Relaxed point defects in Mg2SnSe4 (P4122)

Each is one defect in a periodic cell, named by the atoms that it adds and removes. Nearby atoms may have rearranged, and its site needn't be the most stable one. Unless it was free, the lattice is the bulk crystal's, which may come from another functional.

One interstitial Ag atom (AgMg8Se16Sn4), relaxed in r2SCAN+rVV10 with the lattice free:
29
Lattice="0 -7.8944 0 8.006 7.8945 -0.0868 -0.1217 15.7889 11.1852" pbc="T T T"
Mg 0.002 -6.018 -0.001
Se 6.04 0.083 0.011
Sn 4.005 1.837 -0.044
Se 6.041 3.764 -0.033
Mg 1.993 -1.992 1.385
Se 4.285 1.959 2.644
Sn 6.116 4.009 2.674
Mg 6.093 7.877 2.727
Se 7.947 9.874 2.724
Se 4.155 5.943 2.805
Se 7.918 5.962 2.822
Mg 2.236 2.009 4.054
Sn 3.945 5.999 5.548
Se 5.935 7.836 5.493
Se 5.952 11.973 5.462
Ag -0.058 1.98 5.592
Se 1.937 4.079 5.635
Mg -0.058 6.002 5.592
Se 1.954 7.836 5.604
Mg 5.653 9.903 7.043
Se -0.029 5.962 8.275
Se 3.734 13.838 8.292
Mg 1.796 7.877 8.369
Se -0.058 9.874 8.373
Sn 1.773 11.904 8.423
Se 3.605 9.853 8.452
Mg 5.896 13.797 9.711
Se 1.848 11.658 11.13
Se 1.849 15.871 11.085
